Relaxed structures: Pnma TiSi(001) on Pm-3n Nb3Pt(111)

2 cells of TiSi(001) on 1 of Nb3Pt(111), with [010] along [10-1]; the film is strained by +0.6% and −2.8% in the plane and +0.5% along its normal. The learned potential PET-MAD placed the film on the substrate, for up to three pairs of terminations. DFT then relaxed up to 6 Å on each side of the interface, with the rest of the substrate held and the rest of the film rigid, and the same atoms of each slab alone.

The interface (24 Nb, 8 Pt, 20 Si and 20 Ti atoms), relaxed in r2SCAN+rVV10:
72
Lattice="7.2961 0 0 -3.648 6.3186 0 0 0 36" pbc="T T F"
Nb 1.712 0.264 6.535
Nb 6.216 1.357 6.537
Nb 3.013 4.706 6.533
Pt 3.644 2.106 7.142
Nb 0.807 2.616 7.776
Nb -1.799 4.307 7.778
Nb 0.985 5.72 7.77
Pt 0.003 0.003 8.774
Nb 2.764 0.491 9.28
Nb 5.481 2.147 9.281
Nb 2.691 3.681 9.282
Pt -0.002 4.213 10.065
Nb 5.438 0.004 10.806
Nb 0.93 1.607 10.804
Nb 4.572 4.71 10.809
Pt 3.648 2.106 11.519
Nb -0.929 2.59 12.321
Nb 1.847 4.213 12.267
Nb -0.939 5.841 12.275
Pt 3.622 6.311 12.996
Nb 1.83 2.074 13.746
Nb 4.54 3.671 13.78
Nb 4.538 0.525 13.855
Pt -0.068 4.258 14.373
Nb 2.706 4.808 15.246
Nb 1.785 0.007 15.278
Nb 6.4 1.489 15.361
Pt 3.685 2.046 16.056
Nb 1.094 2.903 16.383
Nb -1.724 4.093 16.634
Nb 0.543 5.757 17.064
Pt 3.526 5.948 17.481
Si 3.474 3.51 18.109
Ti 1.885 1.487 18.448
Ti 5.488 1.735 18.399
Si 0.024 3.537 18.555
Si 3.697 0.205 19.546
Ti -1.908 4.789 19.582
Si -0.005 0.332 19.709
Ti 1.881 4.795 19.663
Ti 3.642 2.653 20.82
Ti 0.023 2.626 20.948
Si 1.87 0.829 21.007
Si 5.452 0.874 21.012
Si -1.825 3.998 22.052
Si 1.845 3.99 22.081
Ti 0.023 5.77 22.142
Ti 3.653 5.789 22.165
Ti 1.834 1.645 23.43
Ti 5.485 1.649 23.434
Si 0.011 3.426 23.51
Si 3.659 3.426 23.51
Si 0.01 0.266 24.581
Si 3.659 0.266 24.581
Ti -1.818 4.813 24.651
Ti 1.83 4.813 24.651
Ti 0.009 2.606 25.946
Ti 3.657 2.606 25.946
Si 1.833 0.836 25.989
Si 5.481 0.836 25.989
Si -1.815 3.98 27.082
Si 1.833 3.98 27.082
Ti 0.011 5.76 27.116
Ti 3.659 5.76 27.116
Ti 1.833 1.631 28.405
Ti 5.481 1.631 28.405
Si 0.007 3.407 28.636
Si 3.655 3.407 28.636
Ti -1.817 4.995 29.485
Ti 1.831 4.995 29.485
Si 0.008 0.345 29.583
Si 3.656 0.345 29.583

The strained slab of Pnma TiSi(001) alone (20 Si and 20 Ti atoms), relaxed in r2SCAN+rVV10:
40
Lattice="7.2961 0 0 -3.648 6.3186 0 0 0 25.6" pbc="T T F"
Si 0.038 3.557 7.21
Si 3.686 3.557 7.21
Ti 1.861 1.892 7.31
Ti 5.509 1.892 7.31
Si 0.037 0.327 8.172
Si 3.685 0.326 8.172
Ti -1.787 4.817 8.434
Ti 1.862 4.817 8.434
Si 1.858 0.872 9.726
Si 5.506 0.872 9.726
Ti 0.033 2.657 9.706
Ti 3.681 2.657 9.706
Si -1.79 4.042 10.845
Si 1.858 4.042 10.845
Ti 0.033 5.824 10.865
Ti 3.681 5.824 10.865
Ti 1.859 1.687 12.178
Ti 5.507 1.687 12.178
Si 0.035 3.472 12.265
Si 3.683 3.472 12.265
Si 0.034 0.312 13.336
Si 3.682 0.312 13.336
Ti -1.794 4.859 13.406
Ti 1.854 4.859 13.406
Si 1.857 0.882 14.743
Si 5.505 0.882 14.743
Ti 0.033 2.652 14.7
Ti 3.681 2.652 14.7
Si -1.792 4.026 15.837
Si 1.856 4.026 15.837
Ti 0.035 5.805 15.871
Ti 3.683 5.805 15.871
Ti 1.857 1.677 17.16
Ti 5.505 1.677 17.16
Si 0.03 3.453 17.39
Si 3.678 3.453 17.39
Ti -1.794 5.041 18.24
Ti 1.854 5.041 18.24
Si 0.032 0.391 18.338
Si 3.68 0.391 18.338

The interface (24 Nb, 8 Pt, 20 Si and 20 Ti atoms), relaxed in r2SCAN+rVV10:
72
Lattice="7.2961 0 0 -3.648 6.3186 0 0 0 38.4" pbc="T T F"
Pt -0.008 4.213 7.622
Nb 1.774 0.172 8.101
Nb 6.261 1.465 8.098
Nb 2.901 4.696 8.099
Pt 3.646 2.106 8.825
Nb 0.853 2.54 9.476
Nb -1.884 4.309 9.478
Nb 1.023 5.793 9.473
Pt 0.001 0.004 10.358
Nb 2.767 0.495 10.953
Nb 5.478 2.151 10.953
Nb 2.691 3.678 10.955
Pt -0.001 4.212 11.691
Nb 5.452 0.004 12.46
Nb 0.923 1.592 12.46
Nb 4.564 4.722 12.463
Pt 3.648 2.106 13.168
Nb -0.917 2.566 13.925
Nb 1.85 4.189 13.938
Nb -0.916 5.814 13.94
Pt 0.069 0.014 14.648
Nb 4.622 0.623 15.376
Nb 4.59 3.63 15.422
Nb 1.798 2.078 15.491
Pt -0.078 4.122 16.028
Nb 2.78 4.838 16.731
Nb -2.031 6.307 17.135
Nb -0.651 1.604 17.446
Pt 3.563 2.166 17.606
Nb 0.718 5.924 17.785
Nb -1.918 3.909 18.431
Nb 1.192 3.395 18.536
Si 1.226 1.139 19.591
Si 5.027 1.366 19.605
Ti 3.106 5.677 19.664
Ti -0.499 5.851 19.95
Ti -0.487 2.563 20.896
Ti 3.102 2.554 20.864
Si -2.342 4.347 20.911
Si 1.303 4.343 20.917
Ti 1.3 0.393 22.184
Ti 4.961 0.41 22.167
Si 3.124 4.918 22.293
Si -0.513 4.908 22.363
Si 3.131 1.747 23.341
Si -0.518 1.758 23.351
Ti 4.941 3.535 23.449
Ti 1.323 3.531 23.458
Ti -0.517 5.73 24.739
Ti 3.132 5.722 24.72
Si 1.307 1.184 24.799
Si 4.956 1.184 24.799
Ti -0.522 2.572 25.94
Ti 3.126 2.572 25.94
Si -2.341 4.343 25.87
Si 1.307 4.343 25.87
Ti 1.305 0.364 27.235
Ti 4.953 0.364 27.235
Si -0.519 4.913 27.278
Si 3.129 4.913 27.278
Si -0.519 1.738 28.371
Si 3.129 1.738 28.371
Ti 1.307 3.518 28.405
Ti 4.955 3.518 28.405
Ti -0.519 5.707 29.694
Ti 3.129 5.707 29.694
Si 1.303 1.165 29.924
Si 4.951 1.165 29.924
Ti -0.521 2.753 30.774
Ti 3.127 2.753 30.774
Si -2.344 4.422 30.872
Si 1.304 4.422 30.872
